Relaxed surfaces of SiAl4C4 (Pnma)

Miller indices refer to the conventional cell with roughly a = 21.7 Å, b = 3.3 Å, c = 5.7 Å. A slab's termination, or an adsorbate's site, needn't be the most stable one. Unless it was free, the lattice is the bulk crystal's, which may come from another functional.

A (102) slab (64 Al, 64 C and 16 Si atoms), relaxed in r2SCAN:
144
Lattice="3.2632 0 0 0 43.6798 0 0 0 28.5512" pbc="T T F"
Al 2.447 37.75 6.854
C 2.447 35.807 7.345
C 0.816 38.255 7.6
Al 2.447 33.973 7.769
Si 0.816 36.403 8.196
C 0.816 33.107 8.681
Al 0.816 29.681 9.07
C 0.816 27.692 9.151
Al 0.816 39.289 9.252
C 0.816 41.387 9.499
Al 0.816 43.266 9.452
Al 2.447 21.121 9.564
C 2.447 19.257 9.651
Si 0.816 25.994 9.672
Al 2.447 32.249 9.652
Al 2.447 17.297 9.809
C 2.447 30.277 9.864
C 0.816 36.256 10.027
C 2.447 0.646 10.146
Al 2.447 28.037 10.135
C 0.816 22.246 10.202
C 2.447 25.34 10.327
Al 0.816 34.382 10.347
C 2.447 14.251 10.406
C 2.447 39.097 10.418
Si 2.447 41.002 10.388
Al 2.447 4.76 10.66
C 0.816 16.847 10.683
Al 0.816 19.08 10.691
Al 0.816 1.785 10.758
C 0.816 3.748 10.757
Al 2.447 12.434 10.817
Al 2.447 23.385 10.773
Al 2.447 37.045 10.763
Si 0.816 14.932 10.967
C 2.447 33.465 11.384
C 0.816 11.582 11.766
Si 2.447 30.069 11.819
C 2.447 28.19 12.041
Al 2.447 43.549 12.04
C 0.816 6.218 12.114
Al 0.816 8.209 12.224
Al 0.816 21.684 12.178
C 2.447 41.612 12.197
Al 2.447 26.129 12.328
Al 2.447 39.31 12.349
Al 0.816 32.675 12.419
C 0.816 30.717 12.544
Si 0.816 4.351 12.559
C 0.816 19.791 12.573
Al 2.447 10.753 12.733
Al 0.816 16.955 12.653
C 0.816 0.976 12.892
C 2.447 22.833 12.896
C 2.447 36.708 12.875
C 2.447 8.79 12.991
C 0.816 14.853 13.015
Al 0.816 28.144 13.069
Al 2.447 34.74 13.069
Al 2.447 6.457 13.228
Al 0.816 41.271 13.194
Al 0.816 12.926 13.328
C 0.816 25.848 13.349
C 2.447 3.964 13.439
Si 2.447 19.32 13.416
C 0.816 39.222 13.414
C 2.447 17.442 13.594
Si 0.816 37.346 13.613
Al 2.447 1.998 13.687
Al 0.816 23.914 13.686
Al 2.447 15.371 13.967
C 0.816 33.883 14.105
C 2.447 12.02 14.447
Al 0.816 30.532 14.585
Al 0.816 0.225 14.864
Si 2.447 8.557 14.938
Al 2.447 21.989 14.865
C 0.816 28.461 14.957
C 2.447 6.681 15.137
Si 0.816 26.583 15.135
C 0.816 41.939 15.112
C 2.447 20.055 15.202
Al 2.447 32.977 15.224
Al 0.816 39.446 15.323
Al 2.447 4.632 15.357
Al 0.816 11.164 15.482
Al 2.447 17.759 15.482
C 2.447 31.05 15.536
C 0.816 37.113 15.56
C 2.447 1.247 15.659
C 0.816 9.195 15.676
C 0.816 23.07 15.655
Al 0.816 35.151 15.818
Al 2.447 28.949 15.898
C 2.447 15.186 16.007
C 2.447 26.112 15.979
Si 2.447 41.552 15.993
Al 2.447 13.228 16.132
Al 0.816 6.593 16.202
Al 0.816 19.774 16.223
Al 2.447 37.694 16.327
C 0.816 4.291 16.354
Al 2.447 24.22 16.374
C 2.447 39.685 16.437
Al 0.816 2.355 16.511
C 0.816 17.713 16.511
Si 0.816 15.834 16.732
C 2.447 34.321 16.785
C 0.816 12.438 17.167
Si 2.447 30.971 17.584
Al 0.816 33.47 17.734
Al 2.447 0.438 17.793
Al 0.816 8.858 17.788
Al 0.816 22.518 17.778
C 2.447 42.155 17.794
Al 2.447 26.824 17.86
C 2.447 29.056 17.869
Al 0.816 41.144 17.891
C 0.816 6.806 18.133
C 0.816 31.652 18.145
Si 0.816 4.901 18.163
Al 2.447 11.521 18.204
C 0.816 20.563 18.224
C 2.447 23.657 18.349
C 0.816 1.577 18.405
Al 0.816 17.866 18.416
C 2.447 9.647 18.524
C 0.816 15.626 18.687
Al 0.816 28.606 18.742
Al 0.816 13.654 18.9
Si 2.447 19.909 18.879
C 0.816 26.646 18.901
Al 0.816 24.782 18.987
Al 2.447 2.638 19.099
C 2.447 4.516 19.052
Al 2.447 6.615 19.3
C 2.447 18.211 19.4
Al 2.447 16.222 19.482
C 2.447 12.796 19.87
Si 2.447 9.5 20.355
Al 0.816 11.93 20.782
C 2.447 7.648 20.952
C 0.816 10.096 21.206
Al 0.816 8.153 21.697
